Relaxed point defects in Pb4TiO6 (Cc)

Each is one defect in a periodic cell, named by the atoms that it adds and removes. Nearby atoms may have rearranged, and its site needn't be the most stable one. Unless it was free, the lattice is the bulk crystal's, which may come from another functional.

One O vacancy (O35Pb24Ti6), relaxed in r2SCAN:
65
Lattice="10.3523 0 0.02 -25.8807 -10.0223 -0.0499 13.9797 0 -12.0712" pbc="T T T"
Pb -1.888 -9.417 -11.985
Pb 3.952 -5.313 -12.022
Pb 8.673 -2.402 -11.985
O 17.195 -0.965 -11.913
O 9.365 -4.835 -11.839
O -3.063 -7.798 -11.199
O 2.146 -4.335 -11.186
O 12.553 -1.196 -10.668
O 7.028 -3.538 -10.646
Pb 15.701 -1.88 -10.545
O -10.612 -9.08 -10.325
Pb -5.103 -8.335 -10.31
Pb 0.351 -5.29 -10.193
O -7.936 -8.13 -10.067
O 5.487 -5.872 -9.542
Ti 6.776 -4.646 -9.213
Ti -9.344 -8.776 -9.123
O 10.794 -3.198 -8.977
Ti 12.033 -1.814 -8.985
O -2.082 -5.462 -8.638
Pb 8.897 -1.467 -8.579
Pb -2.051 -7.714 -8.417
O 17.005 -0.367 -8.329
O 11.034 -0.508 -8.25
Pb 3.828 -4.814 -8.013
O 5.935 -3.565 -7.966
O -10.164 -7.668 -7.873
O 13.332 -2.203 -7.77
Pb 0.091 -4.27 -6.69
Pb 6.018 -1.714 -6.652
O 8.276 -2.012 -6.529
Pb -5.222 -8.024 -6.417
O -3.051 -7.539 -6.32
O 1.99 -5.513 -6.33
O -5.411 -5.759 -6.243
Pb 12.688 -0.97 -5.897
Pb -9.098 -7.577 -5.773
Pb -3.258 -5.059 -5.689
O 0.782 -2.472 -5.458
O -10.663 -6.378 -4.73
Pb -7.009 -4.949 -4.568
Pb 9.25 -1.687 -4.507
O -15.118 -8.746 -4.326
O 3.74 -1.815 -4.323
Pb -12.747 -7.802 -4.155
O -7.171 -7.157 -4.092
O -4.382 -3.697 -4.095
O -1.297 -3.79 -3.745
Ti -0.217 -5.165 -3.304
Ti 5.003 -2.42 -3.218
Ti -16.31 -8.039 -3.119
O 1.428 -4.559 -2.867
O 6.047 -1.197 -2.416
Pb -19.48 -9.042 -2.327
Pb -3.357 -5.145 -2.33
Pb 1.859 -2.417 -2.215
O -17.242 -9.251 -2.131
O -15.483 -6.883 -1.972
O -11.283 -5.861 -1.811
O 4.009 -3.162 -1.79
Pb -6.48 -5.808 -0.41
Pb -1.595 -2.596 -0.418
O 0.68 -3.053 -0.337
O -20.038 -8.961 -0.175
Pb -22.311 -8.792 -0.142

One O vacancy (O35Pb24Ti6, charge +2), loosely relaxed in r2SCAN:
65
Lattice="-10.3523 0 -0.02 -5.1761 10.0223 -0.01 3.6274 0 -12.0912" pbc="T T T"
Pb -1.336 4.577 -12.061
Pb -6.952 7.553 -11.994
O -7.991 2.528 -11.485
O -2.862 5.981 -11.225
O -3.173 2.962 -11.001
O -8.359 5.897 -10.832
Pb 0.399 1.65 -10.584
Pb -4.807 5.129 -10.486
O -4.551 0.468 -10.279
O -5.06 7.514 -10.27
O -2.571 9.09 -10.333
Pb -10.646 8.375 -10.175
O 0.108 3.822 -10.008
Ti -3.588 1.827 -9.534
Ti -9.005 4.969 -9.354
Ti -3.815 8.282 -9.196
O -2.142 1.165 -8.683
Pb -6.818 2.09 -8.504
Pb -6.946 8.991 -8.414
O -7.785 4.131 -8.31
Pb -1.802 5.159 -8.322
O -4.616 2.665 -8.242
O -9.982 5.96 -8.131
O -3.038 7.078 -8.094
O -4.725 9.386 -8.03
Pb 0.589 2.226 -6.496
O -7.547 1.74 -6.394
Pb -4.695 5.595 -6.418
O -7.643 8.729 -6.283
Pb -9.89 8.924 -6.291
O -2.513 4.948 -6.18
Pb -8.495 5.645 -6.123
Pb -3.291 2.344 -6.018
Pb -3.313 8.992 -5.965
O -9.712 4.066 -5.145
O -4.677 7.439 -5.128
O -4.595 0.747 -5.009
O 0.546 0.706 -4.728
O -4.771 3.814 -4.685
O -9.845 7.306 -4.642
Pb -6.608 1.563 -4.379
Pb -1.368 4.867 -4.294
Pb -6.649 8.199 -4.317
O -1.658 2.563 -4.041
O -6.818 5.799 -4.029
O -11.959 9.241 -3.995
Ti -0.289 1.603 -3.337
Ti -5.527 4.749 -3.293
Ti -10.72 8.167 -3.222
Pb -3.468 1.025 -2.441
Pb -8.668 4.69 -2.443
O -4.353 5.699 -2.314
Pb -3.562 7.824 -2.325
O -9.607 2.585 -2.178
O -1.103 0.477 -2.137
O -9.574 9.005 -2.103
O -11.704 7.115 -2.049
O -6.466 3.786 -1.949
Pb -6.595 1.681 -0.749
Pb -11.784 4.464 -0.544
O -4.405 1.841 -0.423
O -9.625 5.469 -0.35
Pb -10.129 1.129 -0.241
Pb -6.638 7.909 -0.246
O -4.369 8.096 -0.203

One O vacancy (O35Pb24Ti6, charge +1, atomic moments summing to 0.5 μB), loosely relaxed in r2SCAN:
65
Lattice="-10.3523 0 -0.02 -5.1761 10.0223 -0.01 3.6274 0 -12.0912" pbc="T T T"
Pb -6.676 0.906 -12.085
Pb -6.727 7.638 -12.073
O -2.821 5.885 -11.212
O -8.067 9.247 -11.223
O -7.836 2.496 -10.872
O -3.031 2.635 -10.84
O -8.175 6.006 -10.761
O -2.984 9.375 -10.768
Pb -9.997 8.394 -10.376
Pb 0.335 1.706 -10.297
Pb -4.769 5.087 -10.336
O -5.177 0.709 -10.072
O 0.134 4.043 -10.084
O -5.036 7.419 -10.078
Ti -3.807 1.737 -9.41
Ti -8.957 5.106 -9.334
Ti -3.772 8.476 -9.336
Pb -6.919 2.145 -8.588
Pb -1.751 5.499 -8.372
Pb -6.922 8.82 -8.379
O -2.666 0.859 -8.318
O -4.748 2.841 -8.277
O -7.792 4.199 -8.276
O -2.637 7.586 -8.231
O -9.882 6.153 -8.125
O -4.705 9.524 -8.129
Pb -4.762 5.597 -6.455
Pb -9.921 8.939 -6.453
Pb 0.55 2.282 -6.395
O -2.558 5.169 -6.251
O -7.722 8.547 -6.242
Pb -3.333 2.394 -6.064
Pb -3.336 9.038 -6.095
Pb -8.546 5.765 -6.018
O -4.663 7.522 -5.265
O -4.738 0.836 -5.241
O -9.877 4.132 -5.199
O -4.855 3.971 -4.774
O -10.031 7.338 -4.754
O 0.377 0.741 -4.704
Pb -6.661 1.578 -4.399
Pb -1.485 4.948 -4.304
Pb -6.59 8.319 -4.324
O -1.79 2.629 -4.07
O -6.83 5.996 -4.059
O -12.035 9.353 -3.983
Ti -0.474 1.629 -3.298
Ti -5.603 4.876 -3.325
Ti -10.771 8.234 -3.291
Pb -3.597 1.176 -2.37
Pb -8.742 4.593 -2.327
O -4.432 5.749 -2.255
Pb -3.561 7.836 -2.34
O -9.731 2.58 -2.243
O -9.582 9.093 -2.249
O -1.386 0.564 -2.096
O -6.553 3.824 -2.139
O -11.696 7.187 -2.079
Pb -6.491 1.06 -0.44
Pb -6.56 7.751 -0.367
Pb -11.644 4.302 -0.25
O -4.277 1.488 -0.201
O -9.481 4.847 -0.179
O -4.347 8.205 -0.216
Pb -5.145 4.299 -0.019

One O vacancy (O35Pb24Ti6, charge -2), loosely relaxed in r2SCAN:
65
Lattice="-10.3523 0 -0.02 -5.1761 10.0223 -0.01 3.6274 0 -12.0912" pbc="T T T"
Pb -1.541 4.234 -11.934
O -8.05 2.48 -11.408
O -8.018 9.142 -11.334
O -2.934 5.796 -11.043
O -8.276 6.081 -10.919
O -3.113 2.656 -10.842
O -3.182 9.159 -10.744
Pb -9.943 8.348 -10.376
O -5.131 0.617 -10.284
Pb 0.482 1.669 -10.305
Pb -4.903 4.905 -10.215
O 0.256 3.995 -9.947
O -5.259 7.227 -9.949
Ti -4.023 1.819 -9.477
Ti -8.86 5.179 -9.389
Ti -3.93 8.285 -9.287
Pb -6.968 2.197 -8.551
Pb -7.042 8.808 -8.475
O -7.505 4.461 -8.439
O -2.952 0.855 -8.336
Pb -1.726 5.422 -8.209
O -2.77 7.399 -8.225
O -9.705 6.199 -8.112
O -4.851 9.393 -8.129
Pb 0.479 2.233 -6.616
Pb -3.126 2.364 -6.509
Pb -9.96 8.992 -6.467
O -7.766 8.452 -6.378
O -7.591 2.024 -6.3
Pb -4.706 5.576 -6.35
Pb -8.337 5.676 -6.185
O -2.502 5.374 -6.075
Pb -3.447 9.084 -5.943
O -9.897 4.231 -5.55
O -4.547 0.921 -5.381
O -4.767 7.515 -5.026
O 0.345 0.715 -4.809
O -9.916 7.498 -4.674
O -5.034 4.136 -4.606
Pb -6.406 1.797 -4.472
Pb -11.575 5.093 -4.311
Pb -6.791 8.337 -4.331
O -12.05 9.4 -4.161
O -7.036 6.095 -3.704
O -1.328 2.905 -3.542
Ti -10.807 8.392 -3.322
Ti -0.269 1.513 -3.236
Ti -5.68 5.039 -3.148
Pb -3.479 1.375 -2.422
Pb -3.601 7.92 -2.296
O -9.749 9.403 -2.258
O -1.346 0.424 -2.205
Pb -8.739 4.265 -2.249
O -4.404 5.859 -2.16
O -9.326 2.065 -2.085
O -11.722 7.32 -2.102
O -6.505 3.914 -1.898
Pb -6.439 1.004 -0.51
Pb -11.781 4.37 -0.478
O -4.293 1.657 -0.286
Pb -6.576 7.579 -0.301
O -9.555 4.714 -0.178
Pb -10.362 0.816 -0.066
O -4.369 8.049 -0.136
Pb -10.323 7.552 -0.032

One O vacancy (O35Pb24Ti6, charge -1, atomic moments summing to 0.5 μB), loosely relaxed in r2SCAN:
65
Lattice="-10.3523 0 -0.02 -5.1761 10.0223 -0.01 3.6274 0 -12.0912" pbc="T T T"
Pb -1.547 4.272 -11.978
O -8.012 2.507 -11.338
O -8.01 9.166 -11.322
O -2.947 5.831 -11.097
O -8.257 6.065 -10.885
O -3.062 2.687 -10.823
O -3.158 9.223 -10.761
Pb 0.469 1.674 -10.352
Pb -9.935 8.354 -10.392
O -5.08 0.648 -10.261
Pb -4.903 4.971 -10.285
O 0.243 3.99 -9.96
O -5.216 7.277 -9.958
Ti -3.933 1.799 -9.477
Ti -8.872 5.15 -9.376
Ti -3.89 8.337 -9.301
Pb -6.894 2.195 -8.47
O -7.554 4.401 -8.393
Pb -7.009 8.809 -8.448
O -2.865 0.876 -8.316
Pb -1.699 5.469 -8.291
O -2.7 7.473 -8.249
O -9.765 6.164 -8.112
O -4.816 9.425 -8.122
Pb 0.476 2.245 -6.551
Pb -3.22 2.302 -6.397
Pb -4.707 5.556 -6.365
Pb -9.965 8.922 -6.436
O -7.619 2.003 -6.281
O -7.758 8.45 -6.347
O -2.499 5.271 -6.174
Pb -8.352 5.651 -6.154
Pb -3.438 9.069 -5.985
O -9.874 4.204 -5.445
O -4.602 0.852 -5.321
O -4.756 7.475 -5.114
O 0.314 0.703 -4.808
O -4.968 4.091 -4.63
O -9.926 7.492 -4.634
Pb -6.474 1.729 -4.414
Pb -11.647 5.066 -4.338
Pb -6.748 8.304 -4.338
O -12.09 9.376 -4.121
O -7.004 6.038 -3.807
O -1.425 2.866 -3.65
Ti -0.314 1.533 -3.253
Ti -10.832 8.383 -3.287
Ti -5.662 4.991 -3.188
Pb -3.493 1.365 -2.414
Pb -8.74 4.323 -2.278
Pb -3.611 7.912 -2.3
O -1.357 0.458 -2.171
O -4.429 5.852 -2.183
O -9.812 9.411 -2.194
O -9.373 2.143 -2.137
O -11.741 7.302 -2.073
O -6.511 3.897 -1.932
Pb -6.431 1.013 -0.514
Pb -11.781 4.382 -0.447
O -4.279 1.667 -0.265
Pb -6.581 7.642 -0.326
O -9.554 4.738 -0.193
Pb -10.34 0.863 -0.063
O -4.369 8.079 -0.15
Pb -10.321 7.586 -0.041

One O vacancy (O35Pb24Ti6, charge +2), loosely relaxed in HSE06:
65
Lattice="-10.3523 0 -0.02 -5.1761 10.0223 -0.01 3.6274 0 -12.0912" pbc="T T T"
Pb -1.353 4.573 -12.069
Pb -6.95 7.542 -11.983
O -7.99 2.546 -11.533
O -2.885 5.969 -11.311
O -3.151 2.919 -10.982
O -8.355 5.888 -10.823
Pb 0.425 1.677 -10.605
Pb -4.791 5.148 -10.515
O -4.533 0.468 -10.266
O -5.054 7.489 -10.26
O -2.573 9.048 -10.33
Pb -10.64 8.407 -10.175
O 0.143 3.818 -9.989
Ti -3.598 1.81 -9.519
Ti -8.997 4.976 -9.345
Ti -3.82 8.266 -9.196
O -2.185 1.149 -8.643
Pb -6.823 2.115 -8.489
Pb -6.942 8.998 -8.397
O -7.768 4.164 -8.306
Pb -1.785 5.175 -8.302
O -4.635 2.648 -8.248
O -9.971 5.951 -8.123
O -3.022 7.082 -8.108
O -4.724 9.364 -8.039
Pb 0.6 2.211 -6.486
O -7.543 1.749 -6.391
Pb -4.675 5.577 -6.405
O -7.635 8.702 -6.277
Pb -9.872 8.9 -6.279
O -2.491 4.973 -6.177
Pb -8.492 5.629 -6.134
Pb -3.317 2.34 -6.021
Pb -3.327 8.975 -5.968
O -9.718 4.069 -5.178
O -4.694 7.433 -5.167
O -4.605 0.746 -5.052
O 0.543 0.726 -4.724
O -4.761 3.845 -4.67
O -9.858 7.333 -4.612
Pb -6.601 1.533 -4.394
Pb -1.351 4.857 -4.301
Pb -6.642 8.168 -4.329
O -1.654 2.564 -4.062
O -6.822 5.788 -4.009
O -11.966 9.245 -3.994
Ti -0.305 1.611 -3.349
Ti -5.536 4.749 -3.282
Ti -10.74 8.184 -3.208
Pb -3.469 1.021 -2.427
Pb -8.662 4.685 -2.427
O -4.388 5.703 -2.291
Pb -3.569 7.81 -2.298
O -9.629 2.594 -2.193
O -1.106 0.504 -2.141
O -9.606 9.031 -2.101
O -11.722 7.15 -2.031
O -6.468 3.781 -1.949
Pb -6.565 1.682 -0.727
Pb -11.795 4.488 -0.542
O -4.39 1.829 -0.428
Pb -10.134 1.173 -0.287
O -9.642 5.47 -0.346
Pb -6.618 7.924 -0.249
O -4.361 8.08 -0.192

One O vacancy (O35Pb24Ti6, charge +1, atomic moments summing to 0.5 μB), loosely relaxed in HSE06:
65
Lattice="-10.3523 0 -0.02 -5.1761 10.0223 -0.01 3.6274 0 -12.0912" pbc="T T T"
Pb -6.76 0.956 -12.071
Pb -1.434 4.55 -11.932
O -8.088 2.547 -11.304
O -2.955 6.016 -11.201
O -3.075 2.975 -10.929
O -8.354 5.802 -10.765
O -3.05 9.276 -10.827
Pb -9.839 8.238 -10.599
Pb 0.289 1.682 -10.486
Pb -4.879 5.146 -10.428
O -4.481 0.563 -10.283
O -5.17 7.394 -10.001
O 0 3.88 -9.9
Ti -3.59 1.867 -9.483
Ti -3.807 8.389 -9.382
Ti -9.005 4.911 -9.295
O -2.227 1.18 -8.557
Pb -6.846 2.029 -8.414
Pb -6.884 9.005 -8.438
O -7.808 4.037 -8.264
Pb -1.754 5.457 -8.339
O -4.65 2.65 -8.185
O -2.706 7.515 -8.231
O -4.659 9.488 -8.184
O -9.863 5.99 -8.071
Pb -4.753 5.447 -6.409
Pb -9.818 8.837 -6.404
O -7.598 1.711 -6.322
Pb 0.53 2.144 -6.332
O -7.573 8.7 -6.326
O -2.525 5.067 -6.243
Pb -3.241 8.867 -6.21
Pb -3.295 2.295 -6.083
Pb -8.457 5.592 -6.076
O -4.675 7.417 -5.358
O -4.634 0.723 -5.244
O -9.749 4.083 -5.16
O -4.814 3.837 -4.715
O -9.784 7.319 -4.684
O 0.463 0.753 -4.53
Pb -6.575 1.441 -4.396
Pb -6.521 8.229 -4.407
Pb -1.397 4.879 -4.33
O -11.935 9.162 -4.117
O -1.668 2.628 -3.97
O -6.732 5.843 -3.97
Ti -5.528 4.725 -3.261
Ti -10.682 8.175 -3.3
Ti -0.376 1.643 -3.178
Pb -3.542 1.152 -2.384
Pb -8.699 4.634 -2.358
O -4.283 5.621 -2.354
Pb -3.517 7.73 -2.392
O -9.626 9.119 -2.202
O -9.668 2.61 -2.077
O -11.626 7.144 -2.078
O -1.297 0.575 -1.981
O -6.489 3.782 -1.919
Pb -6.659 1.686 -0.675
Pb -11.774 4.411 -0.469
Pb -6.612 7.795 -0.458
O -4.465 1.777 -0.368
O -9.642 5.312 -0.301
O -4.363 8.039 -0.315
Pb -10.444 7.628 -0.043

One O vacancy (O35Pb24Ti6), loosely relaxed in HSE06:
65
Lattice="-10.3523 0 -0.02 -5.1761 10.0223 -0.01 3.6274 0 -12.0912" pbc="T T T"
O -7.996 2.512 -12.002
Pb -7.08 7.578 -11.693
O -3.06 5.916 -11.489
O -3.186 2.705 -10.941
Pb 0.642 1.811 -10.692
Pb -4.84 5.055 -10.497
O -2.863 9.024 -10.478
O -8.647 6.705 -10.297
O -4.253 0.124 -10.083
O 0.435 3.985 -10.077
Pb -10.597 8.193 -10.079
O -5.233 7.317 -10.041
Ti -3.565 1.655 -9.466
Ti -8.948 5.212 -9.231
Ti -3.896 8.223 -9.217
Pb -6.87 2.28 -8.564
O -2.152 1.221 -8.43
O -7.543 4.425 -8.41
Pb -1.821 5.168 -8.418
Pb -6.957 9.029 -8.286
O -4.673 2.519 -8.25
O -2.916 7.158 -8.136
O -4.705 9.369 -8.019
O -10.059 5.8 -7.887
O -7.541 1.897 -6.493
Pb 0.6 2.287 -6.523
Pb -4.748 5.472 -6.464
O -2.611 4.744 -6.416
O -7.638 8.699 -6.158
Pb -9.877 8.896 -6.209
Pb -3.229 2.308 -6.115
Pb -3.31 8.905 -6.067
Pb -8.487 5.667 -5.907
O -4.67 7.391 -5.264
O -4.638 0.769 -5.06
O -9.677 4.035 -5.03
O 0.569 0.736 -4.846
O -4.779 3.919 -4.713
O -9.871 7.313 -4.524
Pb -6.632 1.553 -4.448
Pb -1.373 4.883 -4.316
Pb -6.547 8.125 -4.271
O -1.582 2.571 -4.139
O -6.885 5.776 -3.996
O -11.978 9.247 -4.034
Ti -0.2 1.627 -3.444
Ti -5.573 4.732 -3.283
Ti -10.762 8.247 -3.162
Pb -3.411 1.141 -2.468
O -1.013 0.475 -2.292
O -4.452 5.766 -2.302
O -9.338 2.327 -2.237
Pb -9.084 4.648 -2.247
Pb -3.587 7.85 -2.223
O -9.624 9.209 -2.19
O -6.106 3.568 -1.963
O -11.768 7.262 -1.96
Pb -11.908 4.544 -0.94
Pb -6.438 1.611 -0.736
Pb -10.094 1.094 -0.43
O -4.269 1.834 -0.41
Pb -6.637 7.89 -0.334
Pb -4.916 4.66 -0.092
O -9.958 5.485 -0.059
O -4.372 7.873 -0.115

One interstitial H atom (HO36Pb24Ti6, charge +1), loosely relaxed in r2SCAN:
67
Lattice="-10.3523 0 -0.02 -5.1761 10.0223 -0.01 3.6274 0 -12.0912" pbc="T T T"
Pb -6.688 7.613 -12.054
O -2.804 5.867 -11.203
O -8.008 9.202 -11.154
O -7.875 2.479 -11.018
O -2.989 2.628 -10.789
O -2.978 9.344 -10.782
O -8.12 5.977 -10.741
Pb -9.98 8.367 -10.36
Pb 0.356 1.71 -10.32
Pb -4.758 5.055 -10.338
O -5.111 0.681 -10.144
O 0.154 4.048 -10.108
O -5.041 7.391 -10.088
Ti -3.807 1.722 -9.391
Ti -3.774 8.454 -9.354
Ti -8.922 5.065 -9.326
Pb -6.955 2.007 -8.637
Pb -1.729 5.497 -8.388
Pb -6.936 8.811 -8.37
O -2.689 0.841 -8.277
O -4.807 2.778 -8.265
O -7.795 4.09 -8.303
O -2.644 7.562 -8.247
O -4.707 9.517 -8.158
O -9.847 6.12 -8.116
Pb -4.769 5.619 -6.496
Pb 0.329 2.363 -6.38
Pb -9.94 8.992 -6.421
O -2.584 5.15 -6.282
H -7.327 3.132 -6.237
O -7.744 8.558 -6.226
O -7.662 2.221 -6.115
Pb -3.466 2.39 -6.055
Pb -3.348 9.061 -6.102
Pb -8.572 5.824 -5.998
O -4.673 7.53 -5.299
O -9.928 4.222 -5.199
O -4.75 0.803 -5.11
O -4.941 3.989 -4.805
O -10.024 7.33 -4.766
O 0.477 0.747 -4.733
Pb -1.542 4.946 -4.316
Pb -6.587 8.332 -4.322
O -1.689 2.588 -4.18
Pb -6.638 1.515 -4.095
O -6.859 6.043 -3.989
O -12.099 9.236 -4.017
Ti -0.415 1.594 -3.333
Ti -5.623 4.896 -3.325
Ti -10.782 8.21 -3.299
Pb -3.541 1.189 -2.341
O -9.689 2.538 -2.262
Pb -8.756 4.589 -2.334
O -4.402 5.712 -2.268
Pb -3.547 7.805 -2.332
O -9.649 9.163 -2.269
O -1.346 0.534 -2.136
O -6.561 3.848 -2.128
O -11.683 7.162 -2.073
Pb -6.479 1.013 -0.36
Pb -6.529 7.726 -0.369
Pb -11.653 4.329 -0.288
O -4.275 1.456 -0.193
O -9.469 4.82 -0.179
O -4.313 8.156 -0.203
Pb -10.295 0.902 -0.048
Pb -5.132 4.284 -0.024

One interstitial H atom (HO36Pb24Ti6, charge -1), loosely relaxed in r2SCAN:
67
Lattice="-10.3523 0 -0.02 -5.1761 10.0223 -0.01 3.6274 0 -12.0912" pbc="T T T"
Pb -6.692 0.95 -11.957
Pb -1.482 4.254 -12.027
O -7.989 9.259 -11.325
O -2.876 5.777 -11.173
O -8.024 2.578 -11.085
O -2.814 2.563 -11.011
O -8.231 5.937 -10.79
O -3.01 9.526 -10.684
Pb 0.387 1.64 -10.386
Pb -4.889 5.123 -10.334
Pb -9.896 8.47 -10.312
O -5.038 7.492 -10.227
O -5.041 0.763 -10.118
O 0.063 3.962 -9.951
Ti -3.61 1.75 -9.541
Ti -3.789 8.499 -9.359
Ti -9.001 5.057 -9.336
O -4.257 3.065 -8.511
Pb -1.805 5.434 -8.397
O -2.628 7.53 -8.393
Pb -6.922 8.749 -8.394
O -2.615 0.817 -8.307
O -7.84 4.273 -8.159
O -9.935 6.152 -8.2
Pb -6.71 2.332 -8.103
O -4.758 9.427 -8.074
Pb -9.899 8.854 -6.472
Pb 0.222 2.121 -6.449
O -7.995 1.56 -6.301
Pb -3.402 2.326 -6.257
H -5.685 2.944 -6.34
O -7.67 8.497 -6.275
O -2.485 5.178 -6.242
Pb -4.703 5.589 -6.166
Pb -8.593 5.619 -6.089
Pb -3.325 9.044 -5.992
O -9.918 4.043 -5.285
O -4.624 0.684 -5.237
O -4.635 7.485 -4.949
O 0.204 0.453 -4.778
O -10.099 7.393 -4.722
Pb -6.568 1.738 -4.541
O -4.394 4.324 -4.269
Pb -1.501 4.862 -4.283
Pb -6.677 8.235 -4.291
O -6.902 5.81 -4.164
O -1.633 2.543 -4.019
O -12.115 9.465 -4.028
Ti -0.379 1.446 -3.315
Ti -10.892 8.322 -3.333
Ti -5.618 5.057 -3.128
Pb -3.487 1.139 -2.468
O -9.452 2.287 -2.371
Pb -8.747 4.399 -2.356
Pb -3.655 8.168 -2.269
O -11.875 7.283 -2.157
O -9.732 9.134 -2.188
O -1.321 0.439 -2.096
O -6.507 3.884 -1.986
O -4.936 6.307 -1.98
Pb -6.381 1.024 -0.626
Pb -6.509 7.661 -0.353
O -4.189 1.506 -0.33
Pb -11.724 4.338 -0.35
O -9.515 4.664 -0.226
Pb -10.364 7.642 -0.106
O -4.364 8.323 -0.054

One interstitial H atom (HO36Pb24Ti6, atomic moments summing to 0.5 μB), loosely relaxed in r2SCAN:
67
Lattice="-10.3523 0 -0.02 -5.1761 10.0223 -0.01 3.6274 0 -12.0912" pbc="T T T"
Pb -1.541 4.279 -12.051
Pb -6.644 7.613 -12.083
O -8.043 9.175 -11.334
O -7.948 2.468 -11.148
O -2.821 5.89 -11.134
O -3.048 2.757 -10.779
O -8.198 5.995 -10.815
O -3.024 9.32 -10.757
Pb -9.941 8.39 -10.395
Pb 0.366 1.686 -10.332
Pb -4.792 5.025 -10.321
O -5.063 0.704 -10.143
O 0.123 4.024 -10.1
O -5.057 7.368 -9.97
Ti -3.796 1.778 -9.389
Ti -8.944 5.08 -9.381
Ti -3.773 8.439 -9.296
Pb -6.952 2.031 -8.631
O -7.74 4.143 -8.428
Pb -1.739 5.498 -8.376
Pb -6.923 8.838 -8.364
O -2.631 0.89 -8.326
O -4.814 2.786 -8.234
O -2.611 7.569 -8.207
O -9.849 6.116 -8.131
O -4.693 9.507 -8.083
Pb 0.338 2.377 -6.465
Pb -4.77 5.655 -6.438
Pb -9.937 9.012 -6.409
O -7.685 2.264 -6.262
H -7.349 3.183 -6.272
O -2.599 5.152 -6.266
O -7.738 8.569 -6.241
Pb -3.453 2.394 -5.998
Pb -8.583 5.815 -6.026
Pb -3.339 9.116 -6.027
O -9.96 4.218 -5.244
O -4.645 7.56 -5.224
O -4.686 0.77 -5.052
O 0.403 0.753 -4.815
O -4.906 3.988 -4.766
O -10.013 7.3 -4.796
Pb -1.546 4.934 -4.31
Pb -6.611 8.338 -4.298
O -1.755 2.599 -4.118
Pb -6.583 1.473 -3.96
O -6.85 6.026 -4.025
O -12.034 9.189 -3.917
Ti -0.424 1.588 -3.359
Ti -5.633 4.895 -3.307
Ti -10.705 8.14 -3.271
Pb -3.622 1.141 -2.307
O -9.672 2.518 -2.282
Pb -8.779 4.586 -2.342
O -4.413 5.734 -2.274
Pb -3.497 7.796 -2.306
O -9.477 8.987 -2.254
O -1.221 0.445 -2.189
O -6.6 3.89 -2.09
O -11.607 7.098 -2.039
Pb -6.561 1.079 -0.429
Pb -11.691 4.343 -0.36
Pb -6.54 7.726 -0.345
O -9.492 4.789 -0.187
O -4.329 8.16 -0.199
Pb -10.284 0.919 -0.109
O -4.361 1.461 -0.145

One interstitial H atom (HO36Pb24Ti6, charge +1), loosely relaxed in HSE06:
67
Lattice="-10.3523 0 -0.02 -5.1761 10.0223 -0.01 3.6274 0 -12.0912" pbc="T T T"
Pb -6.695 7.612 -12.052
O -2.806 5.862 -11.252
O -8.01 9.2 -11.196
O -7.87 2.476 -11.038
O -2.987 2.594 -10.784
O -2.978 9.317 -10.769
O -8.119 5.956 -10.732
Pb -9.964 8.391 -10.374
Pb 0.372 1.733 -10.325
Pb -4.733 5.077 -10.35
O -5.112 0.68 -10.147
O 0.158 4.044 -10.109
O -5.034 7.385 -10.087
Ti -3.815 1.711 -9.394
Ti -8.934 5.063 -9.328
Ti -3.785 8.447 -9.348
Pb -6.953 2.037 -8.633
Pb -1.732 5.512 -8.366
Pb -6.937 8.823 -8.351
O -2.714 0.832 -8.279
O -4.814 2.761 -8.279
O -7.818 4.087 -8.314
O -2.66 7.561 -8.249
O -4.716 9.5 -8.16
O -9.857 6.1 -8.116
Pb -4.753 5.613 -6.479
Pb 0.345 2.351 -6.37
Pb -9.921 8.981 -6.413
O -2.571 5.167 -6.274
H -7.343 3.119 -6.2
O -7.732 8.557 -6.223
O -7.651 2.209 -6.109
Pb -3.482 2.395 -6.055
Pb -3.356 9.064 -6.113
Pb -8.596 5.825 -5.993
O -4.674 7.537 -5.329
O -9.935 4.217 -5.231
O -4.752 0.807 -5.148
O -4.93 4.015 -4.788
O -10.019 7.35 -4.753
O 0.465 0.776 -4.718
Pb -1.526 4.924 -4.323
Pb -6.573 8.314 -4.335
O -1.697 2.592 -4.177
Pb -6.611 1.488 -4.105
O -6.848 6.049 -3.991
O -12.084 9.24 -4.016
Ti -0.435 1.607 -3.328
Ti -5.628 4.909 -3.32
Ti -10.787 8.211 -3.292
Pb -3.546 1.173 -2.324
O -9.719 2.549 -2.262
Pb -8.755 4.575 -2.311
O -4.421 5.719 -2.26
Pb -3.548 7.793 -2.317
O -9.661 9.16 -2.272
O -1.363 0.553 -2.139
O -6.566 3.866 -2.135
O -11.691 7.179 -2.074
Pb -6.455 1.023 -0.355
Pb -6.512 7.74 -0.361
Pb -11.637 4.333 -0.276
O -4.255 1.452 -0.185
O -9.457 4.812 -0.168
O -4.301 8.148 -0.198
Pb -10.304 0.906 -0.048
Pb -5.135 4.291 -0.038
